Relaxed structures: amorphous As27Ge8Te53.3Se11.7

A learned potential made each cell by melting and quenching, and set its density. DFT then relaxed only the atoms.

A cell of the glass (As22Ge6Se9Te43), relaxed in r2SCAN-D3:
80
Lattice="13.8569 0 0 0 13.8569 0 0 0 13.8569" pbc="T T T"
Te 3.641 4.367 0.146
As 0.563 6.776 0.07
Te 1.571 12.842 0.09
As 13.708 10.864 0.388
As 10.572 2.59 0.523
Te 13.704 3.367 1.305
Te 10.136 12.374 1.272
Te 6.674 5.537 1.43
As 11.697 0.627 1.643
As 2.373 2.532 1.571
Te 5.164 0.129 2.043
Ge 4.453 10.243 2.046
Se 6.914 9.728 2.209
As 7.503 1.334 2.266
Te 13.261 7.342 2.371
Se 3.726 7.821 2.471
Te 8.82 6.919 2.646
As 6.848 3.615 3.129
Te 0.436 10.492 3.32
Te 10.414 4.857 3.549
Ge 1.681 8.149 3.512
Te 2.389 4.033 3.699
Te 1.72 12.972 3.852
Te 11.066 1.293 4.099
Ge 7.68 10.248 4.383
Ge 4.795 3.529 4.507
Se 9.961 9.601 4.459
Ge 5.482 13.277 4.595
Te 8.038 12.817 4.701
As 12.081 12.868 4.98
Te 4.163 11.026 5.188
Te 8.001 5.086 5.383
As 0.231 0.272 5.694
Se 1.787 7.264 5.734
Se 12.8 4.825 5.895
Se 5.216 5.323 5.938
As 13.244 7.208 6.12
Te 4.609 1.415 6.163
As 8.064 2.41 6.183
Te 6.185 9.529 6.391
Te 10.571 9.989 6.949
As 10.665 12.68 7.015
Te 0.801 10.475 7.298
Te 0.627 3.674 7.443
Te 10.254 2.178 7.518
Te 8.484 6.927 7.708
As 0.9 13.024 7.859
As 6.588 2.416 8.164
As 7.11 13.797 8.258
Te 4.807 12.613 8.717
Te 13.249 7.178 8.803
Te 12.376 13.174 9.016
Te 10.36 5.643 9.164
As 5.529 5.896 9.25
Te 3.507 8.995 9.153
Te 12.775 9.974 9.387
Te 12.928 3.197 9.663
Te 2.94 6.147 9.708
Te 8.799 3.173 9.823
Se 3.066 3.322 9.965
As 5.821 8.232 10.088
Te 7.966 10.659 10.096
As 3.313 0.209 10.347
Te 8.789 13.312 10.261
Te 1.744 12.114 11.242
Te 6.525 4.747 11.449
As 0.309 4.575 11.547
Ge 4.445 3.14 11.851
Te 5.024 0.618 12.325
Se 11.616 1.769 12.331
As 5.326 7.71 12.446
Te 11.08 9.222 12.366
Se 12.505 6.051 12.623
As 0.083 2.397 12.744
Te 8.022 7.859 12.692
As 7.797 10.436 12.716
Te 11.438 11.928 12.678
Te 1.242 9.115 12.847
Te 5.046 10.271 12.985
Te 8.144 1.781 13.629

A cell of the glass (As22Ge7Se10Te44), relaxed in r2SCAN-D3:
83
Lattice="14.0232 0 0 0 14.0232 0 0 0 14.0232" pbc="T T T"
Se 2.99 5.268 0.081
As 3.287 7.684 0.173
Ge 10.918 6.417 0.395
Te 0.708 8.495 0.358
Se 10.891 8.827 0.399
As 3.041 1.241 0.878
Se 0.947 2.53 1.009
Te 10.277 2.83 0.951
Te 7.057 8.017 1.099
Te 1.641 12.205 1.586
Te 5.884 4.222 1.715
Se 9.768 12.96 1.907
Ge 1.992 4.369 2.091
Te 4.411 11.651 2.07
Te 7.389 10.542 2.265
Se 3.655 7.916 2.536
Te 6.093 0.257 2.709
Ge 10.69 0.963 2.726
Te 10.593 5.444 2.71
Ge 1.301 8.064 2.927
As 11.518 11.593 2.912
Te 7.352 2.696 3.538
Te 0.299 5.729 3.524
Te 12.955 13.724 3.723
Te 3.642 3.3 3.822
As 9.088 7.616 4.604
Te 0.795 10.019 4.583
Te 5.966 10.03 4.614
As 1.415 2.067 4.824
Se 9.951 1.581 4.937
As 10.163 10.918 4.867
Se 11.194 8.746 5.068
Te 2.368 13.655 5.124
As 6.132 6.67 5.425
As 9.301 5.482 5.934
As 11.781 0.321 6.032
Te 6.776 13.325 5.952
Te 3.861 7.992 6.124
As 7.471 8.596 6.248
Te 11.904 5.318 6.34
As 11.476 11.976 6.672
Ge 1.793 2.738 7.142
Te 1.092 8.966 7.155
Te 7.989 1.348 7.507
Se 5.977 5.41 7.48
Te 1.21 5.216 7.62
Ge 3.243 13.714 7.609
Te 5.223 12.039 7.866
Te 4.049 2.076 8.189
As 12.164 8.92 8.151
As 9.55 12.151 8.212
As 9.152 6.339 8.281
As 4.36 6.885 8.47
As 11.676 6.468 8.673
Te 0.021 1.544 8.913
Te 9.665 9.593 8.912
Te 1.141 13.025 9.076
As 5.92 8.601 9.44
Te 9.262 4.062 9.626
Te 6.865 0.852 10.035
Te 11.025 13.279 10.066
Te 2.178 4.855 10.197
Te 3.906 10.177 10.335
Te 1.681 8.249 10.509
Te 6.686 3.569 10.587
Te 13.188 9.374 10.62
As 0.72 2.899 11.17
Te 12.281 3.795 11.274
Se 6.405 7.141 11.32
As 8.823 7.296 11.529
As 10.904 11.211 11.663
Te 2.586 0.329 12.455
Te 8.394 11.441 12.711
Te 12.695 0.688 12.762
Te 9.889 1.001 12.894
Te 13.131 5.878 13.019
As 2.083 11.834 13.045
Se 8.904 5.628 13.273
Te 4.566 10.854 13.343
Ge 8.73 8.953 13.357
Te 12.687 12.025 13.462
As 4.915 2.655 13.803
Te 6.55 0.635 13.969

A cell of the glass (As22Ge6Se10Te43), relaxed in r2SCAN-D3:
81
Lattice="13.9133 0 0 0 13.9133 0 0 0 13.9133" pbc="T T T"
Te 6.032 0.38 0.009
Te 8.071 5.37 0.096
Te 3.099 11.094 0.218
As 9.246 1.455 0.309
Te 5.476 6.518 0.297
As 9.493 7.538 0.449
Te 6.855 10.645 0.472
Te 12.818 11.768 0.71
As 0.15 5.102 0.775
Te 4.823 2.378 1.351
As 1.317 12.638 1.415
Se 2.229 4.557 1.858
Te 13.642 7.428 1.943
As 12.36 0.088 2.061
Se 9.959 0.275 2.249
Te 12.199 3.848 2.165
As 2.279 7.948 2.244
As 8.782 10.679 2.29
As 8.438 8.244 2.583
Se 3.823 13.235 3.339
Te 8.706 4.756 3.465
Te 1.395 10.117 3.523
As 7.286 2.538 3.634
Se 5.306 9.668 3.773
As 2.336 5.985 3.857
As 10.434 7.617 3.986
Se 11.421 9.798 4.218
Ge 7.15 11.144 4.17
Te 4.934 5.858 4.287
Ge 3.592 11.158 4.469
Te 12.569 13.067 4.505
Te 6.102 13.562 4.503
Te 5.199 3.245 5.177
Te 1.322 1.675 5.278
As 12.637 1.611 5.399
Te 8.888 1.414 5.489
Te 0.483 7.628 5.991
As 8.997 7.565 6.016
Te 13.015 5.198 6.07
Se 8.337 10.871 6.241
Te 9.338 4.928 6.254
As 12.58 9.504 6.297
Te 1.532 3.971 6.792
As 3.828 11.648 6.896
Te 4.681 9.28 7.498
Te 1.283 11.462 7.575
Te 7.429 1.915 7.798
Te 10.754 8.353 7.8
Te 11.663 1.294 7.852
Te 6.577 5.646 8.057
Ge 6.94 10.362 8.217
As 8.434 13.647 8.865
Te 3.508 1.641 9.067
Te 12.067 12.696 9.103
Te 0.702 1.766 9.201
Te 4.038 6.111 9.171
As 8.193 8.577 9.528
Te 6.238 12.446 9.689
Te 13.652 5.901 9.923
Te 8.631 5.476 10.023
Te 12.993 9.805 10.14
Te 2.185 12.229 10.114
Te 11.409 4.297 10.189
Ge 3.965 3.832 10.386
Se 9.088 1.223 10.631
As 13.884 13.644 10.842
Se 9.357 9.986 11.115
As 6.527 7.749 11.331
Se 6.019 3.472 11.52
Te 4.803 9.783 11.46
Te 2.451 8.224 11.69
As 1.066 10.448 11.85
Te 13.006 7.628 11.928
Te 12.61 2.675 12.208
Se 2.524 4.218 12.261
Te 10.052 13.616 12.482
As 3.849 13.244 12.719
Ge 8.083 8.939 12.844
Ge 4.656 4.162 13.341
Te 1.832 0.724 13.584
As 10.805 3.499 13.879

A cell of the glass (As22Ge7Se9Te43), relaxed in r2SCAN-D3:
81
Lattice="13.9028 0 0 0 13.9028 0 0 0 13.9028" pbc="T T T"
Se 13.118 1.794 0.261
As 3.771 2.989 0.316
As 6.795 7.877 0.426
As 7.435 10.277 0.4
Te 9.374 7.358 0.616
As 5.162 11.244 0.766
Se 2.462 8.368 0.89
Te 2.068 4.792 1.051
As 11.931 12.13 1.328
Ge 0.195 9.084 1.509
Te 6.888 3.835 1.88
As 0.297 11.49 2.058
Te 10.431 2.107 2.321
Ge 4.019 9.578 2.309
As 5.327 13.235 2.303
As 7.773 13.503 2.379
Te 2.661 1.104 2.708
Te 0.629 2.946 2.698
Se 10.938 10.508 2.819
Te 5.993 7.938 2.968
As 8.015 1.924 3.267
Te 11.627 5.71 3.296
Te 13.816 7.538 3.635
Te 9.406 7.157 3.739
Te 2.842 10.969 4.162
Te 4.658 2.432 4.332
As 10.338 12.119 4.527
Te 5.361 11.937 4.594
Te 12.702 0.651 4.866
Te 8.566 10.542 5.693
As 12.531 12.1 5.787
Te 6.68 4.303 5.919
Te 12.325 4.893 6.021
Te 2.832 7.342 6.1
Te 5.389 8.376 6.43
Te 8.081 0.053 6.481
Ge 3.488 1.761 6.599
Se 1.552 3.187 6.555
Ge 0.328 1.178 6.905
Te 2.294 13.353 6.905
Te 8.605 2.768 7.055
As 10.338 5.999 7.271
Te 11.534 8.288 7.651
Se 0.97 9.936 7.988
Te 9.363 9.861 8.257
Te 11.677 12.762 8.256
As 4.838 4.601 8.372
Te 4.688 10.351 8.367
As 1.739 7.712 8.471
Te 4.913 2.02 8.746
As 12.615 1.309 8.774
Te 7.369 12.858 8.933
Te 13.585 4.601 9.166
As 10.965 4.789 9.428
Te 6.903 5.566 9.676
Te 3.968 8.096 9.877
Te 13.556 10.576 10.183
Te 7.914 2.94 10.327
Te 9.31 0.181 10.462
Se 0.305 0.699 10.488
Te 3.04 5.09 10.515
Te 3.164 12.105 10.709
As 11.482 6.716 10.929
Te 9.117 7.608 11.556
As 0.798 8.71 11.673
Te 7.045 10.449 11.69
As 0.141 4.863 11.822
Ge 0.49 2.413 12.191
Ge 5.18 12.169 12.282
Se 2.764 1.764 12.433
Se 11.389 1.014 12.485
Se 11.751 4.942 12.609
As 2.68 10.044 12.638
Te 6.006 0.649 12.842
Te 4.512 5.31 12.813
Te 11.553 10.904 12.946
Te 8.152 3.791 13.139
As 12.8 8.633 13.309
Ge 9.58 1.649 13.826
Te 1.642 12.208 13.826
As 8.182 13.513 13.83

A cell of the glass (As22Ge6Se9Te43), relaxed in r2SCAN-D3:
80
Lattice="13.8569 0 0 0 13.8569 0 0 0 13.8569" pbc="T T T"
Te 8.321 4.845 0.024
As 11.067 11.924 0.206
Ge 5.788 5.32 0.352
Te 1.646 11.373 0.444
As 0.225 13.652 0.395
Te 11.587 2.021 0.469
As 2.32 1.119 0.756
As 9.057 10.666 0.845
Te 1.001 3.379 1.141
Te 12.783 6.233 1.247
Te 5.802 13.103 1.225
Te 10.783 8.233 1.35
Te 2.723 7.097 1.653
Se 5 3.577 1.795
Te 5.536 7.487 1.774
As 4.725 10.808 2.082
Te 8.723 6.562 2.214
Ge 2.92 4.622 2.428
Te 0.196 10.033 2.42
As 8.036 12.393 2.394
As 2.539 0.053 2.983
Ge 11.475 1.771 3.091
Te 6.869 10.405 3.669
Se 12.779 13.733 3.744
Se 9.201 1.663 3.807
As 12.12 3.937 4.03
As 0.816 1.349 4.197
Te 4.429 1.51 4.179
Te 13.314 7.462 4.349
Te 3.817 10.813 4.524
Te 6.168 5.428 4.639
Te 10.507 10.811 4.574
Te 1.029 11.179 4.752
As 9.645 3.793 4.923
As 9.493 8.346 4.876
Te 2.47 4.236 5.039
Te 1.718 6.857 5.763
Te 6.819 3.265 6.148
As 3.753 0.043 6.231
Te 11.221 6.882 6.186
Te 5.8 7.699 6.215
Te 12.889 3.175 6.391
Se 1.45 0.77 6.47
As 10.411 2.522 6.928
Te 10.129 11.939 7.055
Te 8.345 8.219 7.216
Te 12.67 12.26 7.91
Te 2.816 10.367 7.956
As 4.859 1.27 8.089
Te 12.879 9.265 8.349
Te 6.434 12.932 8.348
As 3.656 7.897 8.606
Te 10.2 4.2 8.924
Te 2.981 3.994 9.131
Te 13.233 6.449 9.233
As 7.93 2.994 9.262
Ge 4.231 12.087 9.404
Se 3.047 0.289 9.469
Se 6.862 5.08 9.772
Te 5.731 8.53 10.084
As 0.778 10.077 10.147
Te 13.228 2.129 10.771
Ge 4.998 4.054 10.774
As 9.352 10.014 10.792
Te 2.004 7.833 10.88
Te 9.661 0.337 11.205
Ge 11.909 7.183 11.333
Se 9.569 7.669 11.263
Te 1.522 3.638 11.577
Te 0.295 13.527 11.608
As 8.19 2.453 11.655
As 11.333 11.31 11.68
Te 5.64 1.754 11.825
Te 4.017 11.594 11.92
As 4.21 8.989 12.167
Se 4.182 5.565 12.43
Te 12.995 9.386 12.389
Te 7.576 10.777 12.546
Se 12.042 5.326 12.801
As 9.786 0.164 13.809

A cell of the glass (As22Ge7Se10Te44), relaxed in r2SCAN-D3:
83
Lattice="14.0232 0 0 0 14.0232 0 0 0 14.0232" pbc="T T T"
Te 3.244 6.265 0.036
Ge 7.169 6.114 0.695
Te 3.094 12.591 0.673
Te 4.549 0.918 1.066
Te 13.332 7.689 1.103
As 12.527 12.271 1.112
Te 9.731 9.621 1.154
Te 6.833 3.584 1.253
Te 7.516 11.366 1.437
Te 1.277 9.575 1.594
Te 5.397 9.608 1.649
Te 11.704 4.81 1.872
Te 0.812 2.116 2.154
As 0.254 5.479 2.33
Te 10.979 1.605 2.485
Te 10.351 12.893 2.472
Se 8.033 7.065 2.719
Te 3.378 6.498 2.831
As 2.986 1.123 3.236
As 2.306 12.736 3.185
As 3.901 3.989 3.445
As 13.171 0.779 3.676
As 6.381 4.191 3.786
As 6.283 8.321 3.831
Se 1.366 9.286 4.111
Ge 11.613 5.933 4.222
Se 11.194 8.277 4.174
Se 6.624 1.89 4.452
Te 4.474 12.07 4.552
Se 13.906 5.671 4.743
Te 7.797 10.219 4.875
Te 13.44 10.655 5.175
Se 9.895 4.732 5.357
Te 3.002 4.08 5.895
Ge 9.584 8.621 5.877
As 1.882 1.69 6.086
Te 13.204 1.926 6.054
Ge 4.197 14.009 6.344
Te 10.711 12.09 6.515
Te 6.241 6.09 6.589
Ge 8.834 6.423 6.689
Ge 7.236 2.033 6.77
Te 9.917 1.959 6.919
Te 2.78 8.118 7.113
Te 0.582 11.905 7.431
Te 6.583 13.631 7.45
As 10.533 9.856 7.827
Te 4.496 10.128 7.777
Te 6.159 3.938 8.306
As 2.932 13.022 8.391
Ge 1.015 9.464 8.465
Te 1.929 1.426 8.733
Te 8.057 10.192 8.687
Te 0.503 5.59 8.819
Te 12.923 7.966 8.761
Te 9.734 13.886 8.777
Te 12.411 3.929 8.945
Te 9.53 6.302 9.182
As 7.45 7.811 9.765
As 12.092 0.179 10.063
Te 8.882 2.386 10.245
As 4.294 9.82 10.434
As 12.533 11.787 10.36
Se 1.925 9.565 10.696
Se 5.139 1.879 10.846
Te 3.558 5.528 10.802
Te 4.558 12.438 10.845
Te 7.409 12.2 11.315
Se 6.034 5.691 11.52
Te 11.992 3.671 11.796
As 10.538 11.814 11.833
Te 8.502 8.597 12.093
Te 0.398 12.491 12.086
As 7.145 2.285 12.162
As 10.896 0.193 12.268
Se 1.747 2.33 12.399
As 3.925 3.377 12.378
Te 0.356 4.5 12.759
Te 9.18 6.1 13.067
As 5.545 7.39 13.329
Te 7.371 14.002 13.43
As 12.98 0.11 13.58
As 11.611 10.556 13.632
